Relaxed structures from a DFT study of interstitial H near the interface of SiO2 on Si(001) (model 2)

They can include metastable forms and reference structures, such as a clean host or a free molecule. Learned potentials proposed many of the starting structures, and made any amorphous part.

A periodic cell (H13O168Si334, net moment 1 μB), relaxed in HSE06:
515
Lattice="12.1738 12.1738 0 -12.1738 12.1738 0 0.0833 -0.0539 29.9199" pbc="T T T"
H -0.074 8.159 0.073
H -0.075 20.333 0.074
Si -3.127 6.94 0.231
Si -3.126 19.114 0.232
Si -5.144 10.742 0.554
Si 7.032 10.744 0.555
Si 4.106 5.25 0.687
O -4.338 7.922 0.693
O 7.836 7.923 0.693
Si 4.105 17.424 0.685
Si -11.242 12.576 0.84
Si 0.93 12.577 0.84
O -3.577 5.568 0.955
O -3.577 17.742 0.956
Si -2.122 3.007 1.114
O 3.89 6.799 1.09
Si -1.03 7.746 1.113
Si -2.122 15.18 1.113
O 3.89 18.973 1.09
Si -1.029 19.92 1.114
Si 0.012 4.095 1.241
O -10.13 11.425 1.173
O 2.043 11.426 1.171
H -8.646 13.396 1.169
H 3.528 13.396 1.169
Si -7.26 13.926 1.246
Si 4.914 13.926 1.246
Si 0.011 16.27 1.24
Si -1.264 11.636 1.287
Si 10.911 11.636 1.286
O 2.986 9.098 1.908
O 2.986 21.271 1.909
Si -4.863 8.842 1.961
Si 7.312 8.842 1.962
Si -6.02 12.22 2.23
Si 6.154 12.221 2.23
Si 1.129 2.334 2.31
Si -3.44 4.588 2.258
Si 1.128 14.509 2.31
Si -3.44 16.761 2.258
Si 3.543 7.652 2.436
Si -7.433 15.929 2.384
Si 4.74 15.93 2.383
Si 3.544 19.825 2.436
Si -0.129 6.065 2.485
Si -1.182 9.646 2.487
Si -9.66 10.56 2.475
Si 2.514 10.561 2.473
Si -2.252 13.32 2.501
Si 9.922 13.319 2.502
Si -0.129 18.239 2.485
Si -1.182 21.821 2.487
Si -6.586 8.005 3.527
Si 5.588 8.005 3.527
Si -3.145 9.187 3.637
Si 9.029 9.187 3.637
Si -7.817 11.493 3.627
Si 4.357 11.494 3.626
Si -5.437 16.442 3.552
Si 6.737 16.442 3.552
Si 2.956 3.001 3.687
Si 1.792 6.674 3.715
Si -4.242 12.831 3.652
Si 7.932 12.831 3.652
Si 2.957 15.176 3.687
Si 1.792 18.847 3.715
Si -1.903 5.457 3.842
Si 0.636 10.217 3.842
Si -1.903 17.63 3.842
Si 0.636 22.391 3.843
Si -0.526 1.812 3.888
Si -0.527 13.986 3.888
Si -6.044 6.124 4.907
Si 6.13 6.124 4.906
Si -7.235 9.715 5.031
Si 4.939 9.716 5.031
Si -3.682 10.992 5.031
Si 8.491 10.992 5.031
Si -8.495 13.336 4.981
Si 3.679 13.336 4.981
Si -4.866 14.648 5.002
Si 7.308 14.648 5.002
Si 2.39 4.834 5.056
Si -2.539 7.35 5.057
Si 0.048 12.103 5.137
Si 2.39 17.007 5.056
Si -2.538 19.524 5.057
Si 0.048 24.277 5.137
Si -1.202 3.653 5.17
Si 1.222 8.425 5.18
Si -1.202 15.827 5.171
Si 1.222 20.598 5.18
Si 4.29 5.476 6.312
Si 4.29 17.65 6.311
Si -4.32 6.701 6.413
Si -0.675 7.884 6.44
Si -9.07 9.091 6.411
Si 3.104 9.092 6.411
Si -5.469 10.359 6.415
Si 6.704 10.359 6.415
Si -1.837 11.536 6.41
Si 10.336 11.536 6.411
Si -10.279 12.734 6.421
Si 1.895 12.734 6.42
Si -6.688 14.001 6.356
Si 5.486 14.001 6.356
Si -3.063 15.204 6.434
Si 9.111 15.204 6.434
Si -4.32 18.874 6.413
Si -0.675 20.058 6.44
Si 0.619 4.268 6.493
Si 0.619 16.442 6.493
Si 3.681 7.267 7.747
Si -6.079 12.185 7.743
Si 6.095 12.185 7.743
Si -7.292 15.831 7.718
Si 4.882 15.831 7.718
Si 3.681 19.441 7.747
Si 1.253 2.395 7.772
Si -3.673 4.87 7.768
Si -0.031 6.087 7.821
Si -4.896 8.528 7.773
Si 7.278 8.528 7.773
Si -1.236 9.725 7.785
Si -9.691 10.918 7.776
Si 2.483 10.918 7.776
Si -2.434 13.364 7.764
Si 9.74 13.364 7.764
Si 1.253 14.568 7.772
Si -3.673 17.044 7.768
Si -0.031 18.26 7.821
Si -1.236 21.899 7.785
Si -0.587 1.774 9.115
Si 3.069 3.035 9.115
Si 1.834 6.713 9.12
Si -6.71 7.914 9.133
Si 5.464 7.914 9.133
Si -3.066 9.116 9.125
Si 9.108 9.116 9.125
Si 0.622 10.33 9.113
Si -7.882 11.57 9.12
Si 4.292 11.57 9.12
Si -4.252 12.755 9.111
Si 7.922 12.755 9.111
Si -0.587 13.948 9.116
Si 3.069 15.209 9.115
Si -5.486 16.42 9.125
Si 6.688 16.42 9.125
Si 1.834 18.886 9.12
Si 0.622 22.503 9.113
Si -1.855 5.458 9.155
Si -1.855 17.631 9.155
Si -1.228 3.594 10.457
Si 2.444 4.872 10.451
Si -6.074 6.096 10.472
Si 6.1 6.096 10.472
Si -2.447 7.314 10.487
Si 1.227 8.533 10.502
Si -7.303 9.755 10.486
Si 4.87 9.755 10.486
Si -3.647 10.943 10.486
Si 8.528 10.943 10.486
Si 0.022 12.13 10.505
Si -8.505 13.375 10.489
Si 3.669 13.375 10.489
Si -4.884 14.56 10.461
Si 7.289 14.56 10.46
Si -1.228 15.768 10.457
Si 2.443 17.045 10.451
Si -2.447 19.487 10.487
Si 1.227 20.707 10.502
Si 0.022 24.304 10.505
Si 0.602 4.247 11.777
Si 4.275 5.479 11.808
Si -4.262 6.727 11.845
Si -0.628 7.936 11.845
Si -5.478 10.366 11.833
Si 6.696 10.367 11.833
Si -3.054 15.129 11.803
Si 9.12 15.129 11.803
Si 0.602 16.421 11.778
Si 4.275 17.653 11.808
Si -4.262 18.9 11.845
Si -0.628 20.11 11.846
Si -9.129 9.186 11.858
Si 3.045 9.186 11.858
Si -1.809 11.498 11.862
Si 10.365 11.498 11.863
Si -10.314 12.736 11.866
Si 1.86 12.737 11.866
Si -6.687 13.96 11.86
Si 5.487 13.961 11.86
Si 1.248 2.439 13.124
Si -3.67 4.818 13.076
Si -0.051 6.066 13.115
Si 3.69 7.334 13.127
Si 1.248 14.613 13.125
Si -3.671 16.991 13.077
Si -0.05 18.24 13.116
Si 3.69 19.508 13.127
Si -4.822 8.6 13.206
Si 7.352 8.6 13.205
Si -2.462 13.304 13.197
Si 9.712 13.304 13.197
Si -7.267 15.828 13.162
Si 4.906 15.828 13.162
Si -1.191 9.719 13.312
Si -9.742 10.942 13.338
Si 2.432 10.943 13.338
Si -6.14 12.122 13.255
Si 6.034 12.122 13.254
Si -1.19 21.893 13.313
Si -0.575 1.79 14.432
Si -1.9 5.417 14.446
Si 1.802 6.737 14.357
Si -0.575 13.964 14.432
Si -1.9 17.59 14.446
Si 1.802 18.911 14.359
Si 3.083 3.035 14.477
Si -6.655 7.959 14.494
Si 5.52 7.958 14.493
Si 3.083 15.208 14.478
Si -5.428 16.432 14.512
Si 6.746 16.433 14.511
Si -4.3 12.684 14.583
Si 7.873 12.685 14.583
Si -3.038 9.164 14.687
Si 9.135 9.164 14.686
Si -7.907 11.495 14.738
Si 4.267 11.496 14.738
Si 0.602 10.344 14.753
Si 0.603 22.518 14.754
Si 2.546 4.98 15.661
Si 2.546 17.154 15.662
Si -1.202 3.592 15.759
Si -5.814 6.2 15.787
Si -2.771 7.107 15.84
Si -4.772 14.606 15.834
Si 7.401 14.609 15.833
Si -1.203 15.765 15.76
Si -5.814 18.374 15.786
Si -2.771 19.282 15.841
Si -8.51 13.456 15.939
Si 3.664 13.456 15.941
Si -0.021 0.145 15.997
Si 1.158 8.342 15.951
Si -0.021 12.319 15.998
Si 1.16 20.517 15.954
Si -7.313 9.563 16.101
Si 4.861 9.564 16.099
Si -3.685 10.98 16.141
Si 8.488 10.98 16.14
O -4.302 6.651 16.404
O -4.302 18.826 16.404
Si 0.613 4.482 16.919
Si 0.614 16.655 16.919
Si 4.229 6.032 16.989
Si 4.229 18.205 16.991
Si -0.691 7.281 17.099
Si -0.69 19.455 17.1
Si -2.067 12.443 17.225
Si 10.106 12.444 17.223
Si -6.613 14.157 17.173
Si 5.563 14.159 17.173
Si -2.824 14.768 17.166
Si 9.35 14.768 17.166
Si 3.21 8.212 17.26
Si -10.382 13.098 17.324
Si 1.792 13.097 17.325
Si 3.211 20.385 17.267
Si -5.429 9.963 17.529
Si 6.745 9.963 17.528
O -0.057 5.847 17.559
O -0.057 18.02 17.559
O -6.857 15.513 18.034
O 5.317 15.513 18.039
H -10.013 11.975 18.221
H 2.159 11.974 18.221
O -6.173 13.023 18.238
O 6.011 13.024 18.235
Si 1.465 3.015 18.488
O -0.846 8.064 18.504
Si 1.465 15.188 18.489
O -0.843 20.236 18.505
O -3.05 3.354 18.627
O -3.05 15.529 18.627
Si 4.277 4.406 18.661
Si 4.276 16.581 18.663
O 2.99 8.495 18.867
O 2.996 20.666 18.876
O 2.9 3.615 18.996
Si -6.157 11.612 19.007
Si 6.019 11.614 19.006
O 2.9 15.789 18.997
O -2.237 10.16 19.149
O 9.94 10.161 19.145
Si -4.89 8.404 19.341
Si 7.286 8.403 19.339
O -3.339 7.861 19.415
Si -1.673 11.656 19.384
Si 10.502 11.656 19.382
O -3.337 20.036 19.413
O -5.914 7.136 19.492
O 6.265 7.132 19.486
Si -1.922 8.638 19.534
Si -1.92 20.813 19.533
O -7.638 11.369 19.623
O 4.536 11.381 19.621
O 0.498 2.958 19.785
O -0.108 11.699 19.848
O 0.497 15.131 19.785
O -0.106 23.875 19.844
O 4.888 4.939 20.058
O 4.885 17.115 20.061
O -5.107 11.703 20.241
O 7.068 11.701 20.24
Si -3.264 15.378 20.229
Si 8.911 15.377 20.229
Si 2.939 8.312 20.476
O -4.27 14.152 20.507
O 7.905 14.15 20.507
Si 2.941 20.484 20.485
Si 5.39 6.36 20.629
H -5.109 9.225 20.553
H 7.064 9.222 20.551
O -2.526 12.236 20.633
O 9.649 12.234 20.632
Si 5.388 18.535 20.635
O -9.842 12.19 20.798
O 2.331 12.195 20.797
O -1.844 2.885 20.922
O 1.447 7.894 20.934
O -1.845 15.061 20.923
O 1.447 20.066 20.938
O -3.917 4.49 20.969
O 4.078 7.257 20.967
O -1.189 8.647 20.961
Si -8.519 11.259 20.968
Si 3.654 11.264 20.964
Si -4.049 12.636 21.014
Si 8.127 12.635 21.013
O -3.918 16.666 20.969
O 4.077 19.43 20.983
O -1.188 20.825 20.961
Si -0.264 2.766 21.184
O -8.934 9.723 21.187
O 3.241 9.727 21.174
Si -11.419 12.111 21.165
Si 0.755 12.113 21.167
Si -0.265 14.941 21.185
Si 0.031 7.905 21.718
Si 0.03 20.079 21.719
O 0.187 1.326 21.753
O -0.454 6.373 21.822
O 0.185 13.501 21.754
O -0.46 18.548 21.821
O -5.855 5.984 21.914
O -5.857 18.16 21.912
O -7.631 11.695 22.235
O 4.54 11.693 22.234
O 0.117 3.855 22.294
O 0.636 10.995 22.297
O 0.116 16.031 22.294
Si -4.826 16.957 22.293
Si 7.349 16.955 22.293
O 0.631 23.166 22.293
H -4.229 12.5 22.46
H 7.946 12.498 22.459
O -5.584 15.59 22.743
O 6.592 15.588 22.741
Si -0.169 5.283 22.963
Si -0.171 17.459 22.962
O 0.125 8.639 23.167
O 0.123 20.812 23.168
O -3.922 5.214 23.572
Si 0.053 10.21 23.562
O -3.924 17.39 23.572
Si 0.049 22.384 23.56
O 1.143 5.772 23.741
H 3.304 8.011 23.672
O -7.19 13.733 23.732
O 4.985 13.732 23.731
O 1.141 17.952 23.738
O -1.458 10.739 23.809
O 10.711 10.737 23.808
Si -7.567 12.172 23.769
Si 4.606 12.171 23.768
O -1.366 5.296 24.028
O -1.367 17.47 24.028
Si -6.061 14.815 24.083
Si 6.112 14.815 24.082
O -9.014 11.919 24.443
O 3.16 11.921 24.444
Si -2.758 4.791 24.622
O -6.451 11.386 24.615
O 5.722 11.384 24.614
Si -2.759 16.966 24.622
O -2.63 3.18 24.754
O -3.963 10.625 24.791
O 8.208 10.624 24.794
O -4.844 14.042 24.834
O 7.328 14.044 24.837
O -2.631 15.356 24.755
O 0.98 10.494 24.863
O 0.976 22.671 24.859
O 3.225 5.22 25.039
O 5.603 6.346 24.969
O -5.85 8.871 24.971
O 6.322 8.869 24.974
Si -2.447 11.094 25.038
Si 9.724 11.093 25.038
O 3.223 17.401 25.035
O 5.601 18.522 24.964
O -6.709 15.91 25.064
O 5.461 15.912 25.059
Si 1.643 5.401 25.214
O -2.521 12.71 25.226
O 9.651 12.71 25.225
Si 1.64 17.579 25.211
Si -5.446 10.384 25.359
Si 6.725 10.382 25.361
Si 4.736 5.089 25.504
Si -9.788 10.984 25.498
Si 2.386 10.989 25.503
Si -3.344 14.089 25.452
Si 8.829 14.089 25.453
Si 4.734 17.266 25.499
O 0.968 3.98 25.643
O 0.967 16.157 25.639
Si -6.139 7.593 25.895
Si 6.033 7.592 25.899
O -8.872 9.715 25.901
O 3.306 9.727 25.917
O -2.996 5.468 26.076
O -2.998 17.644 26.076
O 1.267 6.621 26.214
O -1.864 10.192 26.243
O 10.31 10.193 26.243
O 1.263 18.796 26.213
O -9.272 14.62 26.575
O 2.897 14.623 26.572
Si 1.373 2.91 26.797
O -4.819 7.235 26.751
O 7.353 7.236 26.756
Si 1.37 15.088 26.794
O 0.442 1.563 26.857
O -7.34 7.899 26.929
O 4.832 7.899 26.932
O -10.043 11.761 26.887
O 2.128 11.771 26.888
O 0.435 13.742 26.857
O -5.516 10.544 26.987
O 6.654 10.543 26.988
O -3.407 14.383 27.037
O 8.769 14.384 27.037
O 4.736 5.14 27.119
O 4.735 17.314 27.114
H -8.558 14.808 27.189
H 3.612 14.81 27.185
Si -3.913 6.017 27.291
Si -8.453 8.995 27.296
Si 3.721 8.995 27.306
Si -3.913 18.192 27.293
O -0.161 8.508 27.514
O -0.162 20.682 27.514
Si 1.081 7.432 27.603
Si -1.05 9.88 27.589
Si 1.081 19.607 27.602
Si -1.05 22.053 27.59
Si -11.278 12.405 27.693
Si 0.891 12.41 27.694
O -4.875 16.973 27.776
O 7.297 16.973 27.773
O 2.416 8.294 27.944
O -0.172 11.211 27.874
O 2.416 20.47 27.939
O -0.171 23.383 27.875
O -6.755 15.078 28.103
O 5.417 15.078 28.1
O 1.158 3.694 28.176
O 1.156 15.873 28.172
Si -6.409 16.668 28.164
Si 5.762 16.668 28.16
O -7.754 10.035 28.333
O 4.423 10.031 28.346
O -6.689 12.454 28.293
O 5.482 12.454 28.294
Si -6.347 10.859 28.37
Si 5.828 10.859 28.375
O -3.045 6.579 28.544
O -2.885 12.328 28.532
O 9.288 12.329 28.533
O -3.043 18.753 28.544
Si -3.306 13.889 28.555
Si 8.867 13.89 28.555
O 0.908 6.281 28.746
O 0.909 18.457 28.747
O -2.171 9.791 28.778
O -2.172 21.965 28.778
Si -6.324 13.834 29.061
Si 5.848 13.835 29.059
O -10.902 12.902 29.19
O 1.266 12.907 29.191
Si 1.3 4.796 29.323
O -4.731 13.976 29.303
O 7.441 13.977 29.301
Si 1.3 16.972 29.322
O -2.323 2.652 29.427
O -2.322 14.826 29.426
Si -2.78 11.091 29.609
Si 9.395 11.092 29.609
O -6.7 17.289 29.616
O 5.472 17.29 29.612
O 2.861 4.744 29.8
O 2.86 16.917 29.8
